Relaxed surfaces of MoAl5 (P6322)

Miller indices refer to the conventional cell with roughly a = 4.9 Å, c = 8.8 Å. A slab's termination, or an adsorbate's site, needn't be the most stable one. Unless it was free, the lattice is the bulk crystal's, which may come from another functional.

A (10-11) slab (60 Al and 12 Mo atoms), relaxed in r2SCAN:
72
Lattice="4.8718 0 0 0 19.5819 0 0 0 26.0019" pbc="T T F"
Al 1.361 19.128 7.504
Al 4.757 6.745 7.776
Al 2.397 16.696 7.765
Al 1.011 4.311 7.975
Al 3.425 14.242 7.986
Al 4.865 1.828 8.31
Al 2.518 11.679 8.358
Al 1.476 9.091 8.479
Al 3.827 18.88 8.476
Mo 2.364 6.542 8.916
Mo 4.862 16.396 8.941
Al 3.374 3.972 8.976
Al 0.916 13.77 8.994
Mo 2.428 1.376 9.515
Mo 0.076 11.19 9.543
Al 3.975 8.624 9.61
Al 1.57 18.324 9.984
Al 4.859 5.9 10.219
Al 2.45 15.692 10.218
Al 0.852 3.346 10.499
Al 3.321 13.142 10.508
Al 4.835 0.768 10.767
Al 2.468 10.546 10.779
Al 1.609 7.985 11.037
Al 4.044 17.728 11.121
Al 2.45 5.363 11.379
Al 0.038 15.149 11.409
Al 3.265 2.79 11.684
Al 0.861 12.565 11.714
Al 0.016 9.973 12.004
Al 2.443 0.201 12.062
Al 4.061 7.398 12.328
Al 1.638 17.133 12.439
Mo 0.006 4.771 12.728
Mo 2.459 14.551 12.717
Al 0.786 2.168 13.001
Al 3.273 11.959 13.001
Mo 2.459 9.368 13.285
Mo 0.006 19.148 13.274
Al 1.638 6.786 13.563
Al 4.061 16.52 13.674
Al 2.443 4.136 13.94
Al 0.016 13.946 13.998
Al 3.265 1.547 14.318
Al 0.861 11.354 14.288
Al 0.038 8.77 14.593
Al 2.45 18.555 14.623
Al 4.044 6.19 14.881
Al 1.609 15.933 14.965
Al 4.835 3.569 15.235
Al 2.468 13.372 15.223
Al 0.852 0.99 15.502
Al 3.321 10.777 15.494
Al 2.45 8.227 15.784
Al 4.859 18.019 15.783
Al 1.57 5.595 16.018
Al 3.975 15.294 16.392
Mo 2.428 2.961 16.487
Mo 0.076 12.729 16.459
Al 3.374 0.365 17.026
Al 0.916 10.149 17.008
Mo 4.862 7.523 17.061
Mo 2.364 17.376 17.086
Al 3.827 5.039 17.526
Al 1.476 14.827 17.523
Al 2.518 12.239 17.644
Al 4.865 2.508 17.691
Al 1.011 0.026 18.027
Al 3.425 9.677 18.016
Al 2.397 7.223 18.237
Al 4.757 17.174 18.226
Al 1.361 4.79 18.498

A (10-11) slab (30 Al and 6 Mo atoms), relaxed in r2SCAN with the first 14 atoms held:
36
Lattice="4.8718 0 0 2.4359 9.791 0 0 0 25.6846" pbc="T T F"
Al 4.872 0.781 10.78
Al 6.515 7.973 11.097
Al 2.436 5.374 11.415
Al 3.258 2.782 11.717
Al 2.436 0.175 12.049
Al 4.05 7.359 12.382
Mo 4.872 4.768 12.684
Al 0.792 2.168 13.001
Mo 2.436 9.36 13.318
Al 6.486 6.768 13.62
Al 2.436 4.162 13.953
Al 3.258 1.555 14.285
Al 4.872 8.754 14.587
Al 4.079 6.155 14.905
Al 3.851 9.425 7.468
Al 4.834 6.963 7.733
Al 5.783 4.472 7.956
Al 4.889 1.885 8.324
Al 6.309 9.118 8.467
Mo 2.415 6.604 8.923
Al 3.297 3.973 8.991
Mo 2.451 1.378 9.525
Al 4.032 8.545 9.926
Al 4.859 5.896 10.183
Al 0.854 3.359 10.479
Al 4.874 3.581 15.202
Al 0.862 0.985 15.477
Al 2.428 8.183 15.758
Mo 2.48 2.923 16.446
Al 1.529 5.491 16.36
Al 3.387 0.339 16.984
Mo 4.805 7.573 17.06
Al 3.898 5.035 17.474
Al 4.918 2.462 17.627
Al 3.488 9.783 18.005
Al 2.319 7.379 18.203

A (11-20) slab (50 Al and 10 Mo atoms), relaxed in r2SCAN:
60
Lattice="8.4383 0 0 0 8.8353 0 0 0 25.9672" pbc="T T F"
Al 1.429 0.01 7.335
Al 4.219 0 7.325
Al 7.01 8.826 7.335
Al 0.066 2.158 8.184
Al 5.563 2.191 8.15
Al 2.875 6.645 8.15
Al 8.372 6.678 8.184
Mo 2.822 2.115 8.25
Mo 5.616 6.72 8.25
Al 4.219 4.418 8.657
Al 1.463 4.393 8.828
Al 6.975 4.442 8.828
Al 0 0 9.849
Al 2.823 0.002 9.797
Al 5.616 8.833 9.797
Al 1.429 2.203 10.576
Al 4.208 2.219 10.561
Mo 7.028 2.198 10.554
Mo 1.41 6.637 10.554
Al 4.231 6.616 10.561
Al 7.009 6.632 10.576
Al 0 4.418 11.28
Al 2.807 4.422 11.306
Al 5.631 4.413 11.306
Al 4.219 0 12.214
Al 7.014 0.007 12.219
Al 1.424 8.829 12.219
Mo 2.801 2.209 12.984
Al 5.614 2.209 12.984
Al 8.434 2.209 12.984
Al 0.004 6.626 12.984
Al 2.825 6.626 12.984
Mo 5.637 6.626 12.984
Al 1.424 4.424 13.748
Al 7.014 4.411 13.748
Al 4.219 4.418 13.753
Al 0 0 14.687
Al 5.631 0.004 14.662
Al 2.807 8.831 14.662
Al 1.429 2.215 15.391
Al 4.208 2.198 15.406
Mo 7.028 2.219 15.414
Mo 1.41 6.616 15.414
Al 4.231 6.637 15.406
Al 7.009 6.62 15.391
Al 0 4.418 16.118
Al 2.823 4.416 16.171
Al 5.616 4.42 16.171
Al 1.463 0.025 17.14
Al 6.975 8.81 17.14
Al 4.219 0 17.31
Mo 2.822 2.303 17.717
Mo 5.616 6.533 17.717
Al 5.563 2.227 17.817
Al 0.066 2.26 17.783
Al 2.875 6.608 17.817
Al 8.372 6.575 17.783
Al 1.429 4.408 18.632
Al 4.219 4.418 18.642
Al 7.01 4.427 18.632

A (0001) slab (20 Al and 4 Mo atoms), relaxed in r2SCAN with the first 12 atoms held:
24
Lattice="4.8718 0 0 -2.4359 4.2191 0 0 0 30.0417" pbc="T T F"
Al 1.644 0 11.708
Al -0.822 1.423 11.708
Al 1.614 2.796 11.708
Al 0 0 13.916
Al 2.436 1.406 13.916
Mo 0 2.813 13.916
Al 3.228 0 16.125
Al 0.822 1.423 16.125
Al -1.614 2.796 16.125
Al 0 0 18.334
Mo 2.436 1.406 18.334
Al 0 2.813 18.334
Al 3.211 0.063 7.201
Al 0.885 1.407 7.201
Al 3.212 2.749 7.201
Al 0 2.813 9.436
Al 0 0 9.504
Mo 2.436 1.406 9.558
Al 1.628 0.03 20.572
Al 4.032 1.395 20.572
Al 1.648 2.794 20.572
Mo 0 2.813 22.598
Al 0 0 22.826
Al 2.436 1.406 22.897

A (10-10) slab (30 Al and 6 Mo atoms), relaxed in r2SCAN:
36
Lattice="4.8718 0 0 0 8.8353 0 0 0 27.2374" pbc="T T F"
Al 3.311 4.436 7.455
Al 0.043 2.222 7.611
Al 0.907 4.478 8.653
Al 2.443 6.602 8.727
Al 3.949 8.831 8.704
Mo 2.447 2.235 8.828
Al 1.546 8.821 9.919
Mo 4.868 6.611 10.092
Al 0.024 2.201 10.201
Al 3.305 4.394 10.161
Al 2.435 2.183 11.531
Al 0.841 4.419 11.505
Al 2.424 6.643 11.494
Al 4.045 8.826 11.483
Mo 0.002 2.209 12.93
Al 3.25 4.417 12.943
Al 4.871 6.62 12.888
Al 1.616 8.832 12.906
Al 4.058 -0.001 14.295
Al 2.437 2.202 14.349
Al 0.82 4.415 14.331
Mo 2.434 6.626 14.308
Al 1.595 0.001 15.733
Al 0.012 2.226 15.743
Al 0.001 6.6 15.707
Al 3.263 4.408 15.754
Al 2.412 6.619 17.036
Mo 2.44 2.193 17.146
Al 4.002 8.811 17.076
Al 0.89 4.404 17.319
Mo 4.86 6.653 18.409
Al 4.865 2.184 18.51
Al 3.359 4.413 18.533
Al 1.529 0.06 18.584
Al 2.393 6.639 19.626
Al 3.997 0.019 19.782

A (11-22) slab (50 Al and 10 Mo atoms), relaxed in r2SCAN:
60
Lattice="8.4383 0 0 0 10.0894 0 0 0 23.8579" pbc="T T F"
Al 8.43 2.235 7.22
Al 2.707 2.325 7.209
Al 5.509 2.152 7.296
Al 7.03 4.488 7.683
Al 4.105 4.591 7.718
Al 2.735 7.017 7.699
Al 0.21 9.633 7.729
Mo 1.357 4.581 7.785
Al 5.529 9.522 7.771
Mo 2.896 9.784 7.816
Al 5.567 6.825 7.998
Al 8.424 6.832 7.973
Al 7.031 1.115 9.355
Al 1.469 1.156 9.464
Al 4.233 1.168 9.468
Mo 7.07 8.452 9.692
Al 0.011 3.441 9.82
Al 2.798 3.473 9.81
Mo 5.633 3.464 9.834
Al 1.474 8.473 9.76
Al 4.198 8.455 9.787
Al 1.435 5.791 10.123
Al 4.229 5.771 10.19
Al 7.034 5.763 10.164
Al 0.019 10.031 11.528
Al 5.669 10.026 11.539
Al 2.83 10.031 11.569
Mo 1.441 2.274 11.929
Al 4.244 2.274 11.929
Al 7.059 2.274 11.929
Al 0.021 7.319 11.929
Mo 2.817 7.319 11.929
Al 5.647 7.319 11.929
Al 0.019 4.606 12.329
Al 2.83 4.607 12.289
Al 5.669 4.612 12.319
Al 1.435 8.846 13.734
Al 4.229 8.867 13.668
Al 7.034 8.874 13.694
Al 0.011 1.107 14.038
Al 2.798 1.075 14.048
Mo 5.633 1.084 14.024
Al 1.474 6.164 14.098
Al 4.198 6.183 14.071
Mo 7.07 6.185 14.166
Al 1.469 3.392 14.394
Al 4.233 3.38 14.39
Al 7.031 3.433 14.503
Al 5.567 7.813 15.859
Al 8.424 7.805 15.885
Mo 2.896 4.854 16.042
Al 0.21 5.005 16.129
Al 5.529 5.115 16.087
Al 4.105 10.047 16.14
Mo 1.357 10.057 16.073
Al 7.03 0.06 16.175
Al 2.735 7.62 16.159
Al 2.707 2.224 16.648
Al 8.43 2.313 16.638
Al 5.509 2.396 16.562

A (21-30) slab (70 Al and 14 Mo atoms), relaxed in r2SCAN:
84
Lattice="8.8353 0 0 0 12.8897 0 0 0 25.7428" pbc="T T F"
Al 0.031 8.613 7.327
Al 2.213 12.7 7.536
Al 8.802 5.866 7.838
Al 4.324 1.421 7.946
Al 6.649 10.003 8.018
Mo 2.176 10.063 8.011
Al 4.461 11.531 8.277
Al 0.003 3.112 8.414
Al 2.188 7.378 8.381
Mo 6.713 7.386 8.514
Al 4.401 8.79 8.678
Al 8.801 0.361 8.898
Al 6.642 4.694 8.92
Al 2.156 4.573 8.959
Al 6.596 1.849 9.309
Al 4.437 6.141 9.328
Al 0.016 10.494 9.365
Mo 2.149 1.853 9.49
Al 4.4 3.345 9.854
Mo 6.634 11.979 9.906
Al 0.021 7.716 9.989
Al 2.199 11.91 10.016
Al 4.398 0.567 10.489
Al 2.224 9.199 10.506
Al 6.651 9.179 10.542
Al 8.833 4.951 10.589
Al 0.004 2.166 11.044
Mo 2.201 6.439 11.045
Al 6.64 6.464 11.039
Al 4.44 10.699 10.957
Mo 6.644 3.662 11.515
Al 4.42 7.957 11.518
Al 8.825 12.283 11.547
Al 2.216 3.687 11.577
Al 6.634 0.928 12.04
Al 4.42 5.212 12.012
Al 2.193 0.933 12.092
Al 0.023 9.528 12.105
Al 4.418 2.476 12.55
Al 0.02 6.784 12.632
Mo 2.223 11.076 12.591
Al 6.638 11.05 12.583
Al 4.437 12.55 13.111
Al 0.001 3.969 13.193
Al 2.22 8.284 13.16
Mo 6.641 8.259 13.152
Al 4.441 9.807 13.638
Al 0.003 1.233 13.731
Al 2.216 5.517 13.703
Al 6.611 5.511 13.651
Mo 2.226 2.783 14.227
Al 6.634 2.758 14.166
Al 4.407 7.052 14.195
Al 0.003 11.378 14.225
Mo 6.619 0.005 14.698
Al 4.422 4.278 14.698
Al 2.223 12.87 14.704
Al 0.022 8.635 14.786
Al 4.416 1.493 15.154
Al 6.641 10.136 15.237
Al 2.233 10.156 15.201
Al 8.815 5.878 15.254
Al 6.617 7.424 15.727
Mo 2.216 7.355 15.837
Al 4.438 11.619 15.753
Al 8.817 3.1 15.889
Mo 6.567 4.592 16.253
Al 0.019 0.304 16.415
Al 2.178 4.596 16.434
Al 4.433 8.841 16.378
Al 2.225 1.751 16.823
Al 6.574 1.872 16.784
Al 4.383 6.084 16.845
Al 8.818 10.545 17.064
Mo 2.295 11.949 17.229
Al 4.421 3.333 17.329
Al 6.606 11.957 17.362
Al 0.044 7.804 17.466
Al 2.232 9.331 17.724
Mo 6.593 9.272 17.732
Al 8.742 5.024 17.796
Al 4.384 0.579 17.905
Al 6.63 6.635 18.207
Al 4.449 10.722 18.416

A (20-21) slab (60 Al and 12 Mo atoms), relaxed in r2SCAN with the first 32 atoms held:
72
Lattice="4.8718 0 0 2.4359 18.1672 0 0 0 28.4303" pbc="T T F"
Al 1.614 7.944 11.548
Al 2.436 14.712 11.736
Al 0.792 3.317 11.907
Al 4.872 10.089 12.078
Al 4.05 16.857 12.265
Al 2.436 5.465 12.42
Al 3.258 12.241 12.574
Mo 4.872 0.842 12.762
Al 4.079 7.614 12.933
Mo 4.872 14.386 13.104
Al 3.258 2.986 13.291
Al 2.436 9.762 13.446
Al 6.486 16.538 13.6
Al 4.872 5.139 13.788
Al 5.664 11.911 13.959
Al 2.436 0.515 14.13
Al 1.614 7.283 14.317
Al 2.436 14.059 14.472
Al 0.822 2.668 14.626
Mo 4.872 9.436 14.814
Al 4.079 16.208 14.985
Mo 2.436 4.812 15.156
Al 3.258 11.58 15.343
Al 4.872 0.189 15.498
Al 4.05 6.965 15.652
Al 4.872 13.733 15.84
Al 3.228 2.337 16.011
Al 2.436 9.109 16.182
Al 6.486 15.877 16.369
Al 4.872 4.486 16.524
Al 5.694 11.261 16.678
Mo 4.872 18.029 16.865
Al 4.908 1.915 7.63
Al 4.721 15.241 7.905
Al 6.315 17.652 8.125
Al 5.919 12.957 8.584
Mo 2.456 1.702 8.779
Mo 2.346 15.302 9.074
Al 0.918 3.909 9.174
Al 3.925 17.47 9.302
Al 4.911 10.69 9.474
Al 3.374 12.857 9.683
Al 2.422 6.055 9.856
Al 4.876 1.42 10.13
Al 3.979 8.255 10.207
Al 3.334 3.621 10.385
Al 4.847 15.009 10.474
Mo 2.474 10.457 10.767
Al 6.444 17.167 10.862
Mo 4.867 5.793 11.012
Al 5.742 12.563 11.282
Al 2.42 1.145 11.385
Al 1.574 6.664 17.026
Mo 2.468 13.365 17.191
Al 0.825 2.017 17.366
Al 4.849 8.859 17.493
Al 2.413 4.197 17.813
Al 3.969 15.593 17.83
Al 3.978 6.354 18.289
Al 3.289 10.958 18.26
Al 2.453 17.714 18.359
Al 4.881 13.122 18.482
Al 3.328 1.651 18.818
Mo 2.387 8.433 18.866
Al 6.418 15.301 18.966
Mo 4.832 3.947 19.154
Al 5.789 10.71 19.373
Al 1.377 6.133 19.829
Al 0.861 1.499 19.996
Al 4.79 8.369 20.125
Al 2.413 3.715 20.328
Al 3.798 6.03 20.885

A (11-21) slab (50 Al and 10 Mo atoms), relaxed in r2SCAN with the first 24 atoms held:
60
Lattice="8.4383 0 0 4.2191 9.1649 0 0 0 25.3525" pbc="T T F"
Al 1.406 1.482 11.018
Al 4.219 1.482 11.018
Mo 7.032 1.482 11.018
Al 5.642 8.088 11.987
Al 8.438 8.081 12.015
Al 11.234 8.088 11.987
Al 4.219 5.741 12.192
Al 7.032 5.741 12.192
Mo 9.845 5.741 12.192
Al 2.796 3.393 12.397
Al 5.642 3.393 12.397
Al 8.438 3.401 12.369
Mo 2.813 0.834 13.366
Al 5.626 0.834 13.366
Al 8.438 0.834 13.366
Al 7.015 7.441 14.335
Al 9.862 7.441 14.335
Al 4.219 7.433 14.363
Al 2.813 5.093 14.54
Mo 5.626 5.093 14.54
Al 8.438 5.093 14.54
Al 1.423 2.745 14.745
Al 7.015 2.745 14.745
Al 4.219 2.753 14.717
Al 6.974 0.12 7.292
Al 1.416 0.195 7.311
Al 4.207 0.185 7.298
Al 2.72 4.632 7.546
Al 4.127 6.989 7.549
Al 7.042 6.988 7.542
Al 8.409 4.707 7.642
Al 5.575 4.666 7.691
Mo 9.797 7.02 7.653
Mo 2.824 2.104 8.692
Al 5.6 2.073 8.669
Al 8.465 2.075 8.655
Al 4.207 8.702 9.723
Al 7.029 8.739 9.664
Al 9.837 8.695 9.681
Mo 5.612 6.411 9.892
Al 8.43 6.37 9.874
Al 11.22 6.365 9.852
Al 4.215 4.05 9.995
Al 6.982 4.034 9.98
Al 9.861 4.025 10.02
Al 1.468 0.228 15.683
Al 4.173 0.203 15.681
Mo 7.024 0.226 15.757
Mo 9.844 4.419 16.745
Al 5.688 6.762 16.716
Al 4.121 4.43 16.825
Al 11.18 6.784 16.769
Al 7.095 4.452 16.868
Al 8.44 6.73 16.889
Al 5.581 2.183 17.076
Al 8.476 2.16 17.089
Al 2.767 2.138 17.345
Al 4.376 8.739 17.883
Mo 7.019 8.744 17.876
Al 9.655 8.835 17.942

A (30-34) slab (90 Al and 18 Mo atoms), relaxed in r2SCAN with the first 36 atoms held:
108
Lattice="4.8718 0 0 0 31.4225 0 0 0 26.4719" pbc="T T F"
Mo 2.436 1.813 12.05
Al 2.436 7.05 12.05
Al 3.258 9.678 12.035
Al 2.436 12.287 12.05
Al 1.644 14.906 12.05
Al 2.436 17.524 12.05
Al 2.436 22.761 12.05
Al 1.614 25.389 12.035
Mo 2.436 27.998 12.05
Al 3.228 30.617 12.05
Al 1.614 4.422 12.064
Al 3.258 20.134 12.064
Al 0 1.058 13.236
Al 4.05 3.685 13.222
Mo 0 6.295 13.236
Al 0.792 8.913 13.236
Mo 0 11.532 13.236
Al 0 16.769 13.236
Al 0.822 19.396 13.222
Al 0 22.006 13.236
Al 4.079 24.624 13.236
Al 0 27.243 13.236
Al 4.05 14.141 13.25
Al 0.822 29.852 13.25
Al 2.436 0.302 14.422
Al 1.644 2.921 14.422
Al 2.436 5.539 14.422
Al 3.258 8.149 14.437
Al 2.436 10.776 14.422
Al 1.614 13.404 14.408
Mo 2.436 16.013 14.422
Al 3.228 18.632 14.422
Mo 2.436 21.251 14.422
Al 1.614 23.86 14.437
Al 2.436 26.488 14.422
Al 3.258 29.115 14.408
Al 3.486 1.999 7.331
Al 2.3 4.399 7.428
Al 1.544 28.508 7.426
Al 2.447 31.023 7.428
Al 0.948 1.576 8.3
Al 3.892 6.636 8.435
Al 4.032 27.821 8.447
Mo 4.789 4.082 8.547
Al 1.048 11.69 8.53
Mo 0.013 30.402 8.526
Al 0.048 9.196 8.609
Al 4.758 14.101 8.63
Al 1.524 6.037 9.5
Al 3.385 11.217 9.503
Al 1.468 16.34 9.633
Al 1.592 26.727 9.607
Mo 2.48 8.586 9.73
Mo 2.371 13.762 9.74
Al 3.383 21.566 9.707
Al 2.394 24.066 9.75
Al 2.413 29.516 9.725
Al 3.284 0.706 9.75
Al 2.431 3.307 9.767
Al 2.494 18.932 9.778
Al 3.962 15.753 10.679
Al 0.872 20.92 10.686
Al 4.003 26.067 10.731
Al 0.008 2.592 10.839
Al 0.822 31.417 10.833
Al 4.048 5.218 10.851
Al 0.004 7.789 10.884
Al 0.863 10.395 10.921
Mo 0.048 18.287 10.908
Mo 4.85 23.506 10.939
Al 0.013 28.766 10.871
Al 4.862 13.001 10.956
Al 4.031 2.211 15.511
Al 4.86 4.873 15.583
Al 0.848 7.429 15.595
Al 4.843 10.021 15.621
Al 4.057 12.638 15.603
Al 0.025 15.242 15.632
Al 0.836 17.896 15.611
Mo 4.847 25.733 15.562
Mo 0.014 30.976 15.575
Al 4.861 20.534 15.739
Al 3.951 23.131 15.719
Al 0.829 28.327 15.812
Mo 2.413 4.004 16.745
Al 1.584 11.914 16.688
Al 2.464 14.549 16.74
Al 3.26 17.151 16.7
Al 2.401 25.135 16.745
Al 2.448 30.306 16.71
Mo 2.439 9.27 16.781
Al 1.459 22.596 16.796
Al 3.305 27.657 16.783
Al 1.437 1.455 16.882
Al 2.418 19.904 16.86
Al 3.295 6.63 17.001
Al 3.857 1.011 17.829
Al 4.832 3.506 17.881
Al 0.009 8.628 17.92
Mo 4.86 13.681 17.917
Mo 0.02 18.756 17.902
Al 0.911 6.012 17.967
Al 3.843 11.174 18.091
Al 0.942 16.273 18.141
Al 1.381 10.794 19.03
Al 3.482 15.775 19.047
Al 2.451 18.296 18.975
Al 2.403 13.293 19.058

A (11-21) slab (100 Al and 20 Mo atoms), relaxed in r2SCAN:
120
Lattice="8.4383 0 0 0 18.3298 0 0 0 26.3215" pbc="T T F"
Al 5.431 1.965 7.435
Al 0.171 2.056 7.507
Mo 2.801 2.054 7.492
Al 2.749 17.815 8.021
Al 4.243 8.723 8.267
Al 7.03 8.675 8.262
Al 1.474 8.76 8.263
Al 0.017 17.791 8.293
Al 5.555 17.764 8.321
Al 4.225 4.104 8.425
Al 2.895 6.397 8.487
Al 8.392 6.4 8.535
Al 2.712 13.142 8.498
Al 7.035 15.491 8.528
Al 1.489 4.075 8.604
Al 6.978 4.053 8.56
Mo 5.639 6.412 8.618
Al 8.399 13.234 8.597
Mo 1.365 15.531 8.623
Al 4.099 15.505 8.553
Al 5.566 13.193 8.659
Mo 7.022 1.415 9.593
Al 0.056 10.606 9.601
Al 5.621 10.597 9.644
Al 1.476 1.408 9.689
Al 4.165 1.416 9.681
Mo 2.859 10.633 9.655
Al 2.829 8.081 10.631
Al 1.424 17.222 10.641
Al 0.013 8.041 10.696
Al 5.638 8.042 10.658
Al 4.212 17.237 10.679
Al 7.023 17.245 10.663
Mo 1.424 5.733 10.825
Al 4.237 5.707 10.817
Al 7.027 5.71 10.836
Al 2.791 14.892 10.832
Al 0.01 3.39 10.927
Al 5.639 3.38 10.949
Al 7.003 12.557 10.934
Al 0.003 14.902 10.858
Mo 5.627 14.931 10.873
Al 2.819 3.399 10.967
Al 1.436 12.554 10.965
Al 4.225 12.581 10.956
Al 1.424 10.004 11.949
Mo 7.05 9.985 11.94
Al 0.003 0.822 12.004
Mo 2.801 0.822 12.013
Al 5.625 0.836 12
Al 4.224 9.998 11.964
Al 1.434 7.434 12.978
Al 4.224 7.428 12.989
Al 7.024 7.431 12.998
Al 0.007 16.605 13.024
Al 2.812 16.6 12.988
Al 5.646 16.611 13.009
Al 0.017 5.093 13.161
Al 2.83 5.093 13.161
Mo 5.649 5.093 13.161
Mo 1.434 14.258 13.161
Al 4.227 14.258 13.161
Al 7.042 14.258 13.161
Al 1.434 2.752 13.343
Al 4.224 2.759 13.332
Al 7.024 2.755 13.323
Al 0.007 11.912 13.298
Al 2.812 11.916 13.334
Al 5.646 11.906 13.312
Al 5.625 9.35 14.321
Al 0.003 9.365 14.318
Mo 2.801 9.364 14.308
Al 1.424 0.182 14.372
Al 4.224 0.188 14.357
Mo 7.05 0.202 14.381
Al 0.01 6.797 15.395
Al 2.819 6.788 15.354
Al 5.639 6.806 15.372
Mo 5.627 13.585 15.449
Al 4.225 15.935 15.366
Al 1.436 15.962 15.356
Al 7.003 15.959 15.388
Mo 1.424 4.454 15.496
Al 4.237 4.479 15.504
Al 7.027 4.476 15.485
Al 0.003 13.614 15.463
Al 2.791 13.624 15.49
Al 0.013 2.145 15.626
Al 4.212 11.279 15.643
Al 2.829 2.105 15.691
Al 5.638 2.145 15.664
Al 1.424 11.294 15.68
Al 7.023 11.271 15.658
Al 1.476 8.778 16.633
Al 4.165 8.77 16.64
Mo 7.022 8.772 16.729
Al 0.056 17.91 16.72
Mo 2.859 17.883 16.667
Al 5.621 17.919 16.677
Mo 5.639 3.775 17.703
Al 1.489 6.111 17.717
Mo 1.365 12.986 17.699
Al 5.566 15.323 17.662
Al 8.399 15.282 17.724
Al 2.895 3.789 17.835
Al 8.392 3.786 17.787
Al 6.978 6.134 17.762
Al 4.099 13.011 17.769
Al 7.035 13.025 17.794
Al 2.712 15.374 17.824
Al 4.225 6.082 17.897
Al 0.017 10.725 18.028
Al 5.555 10.753 18.001
Al 1.474 1.426 18.059
Al 4.243 1.463 18.055
Al 7.03 1.511 18.059
Al 2.749 10.702 18.3
Al 0.171 8.13 18.814
Mo 2.801 8.133 18.83
Al 5.431 8.221 18.886
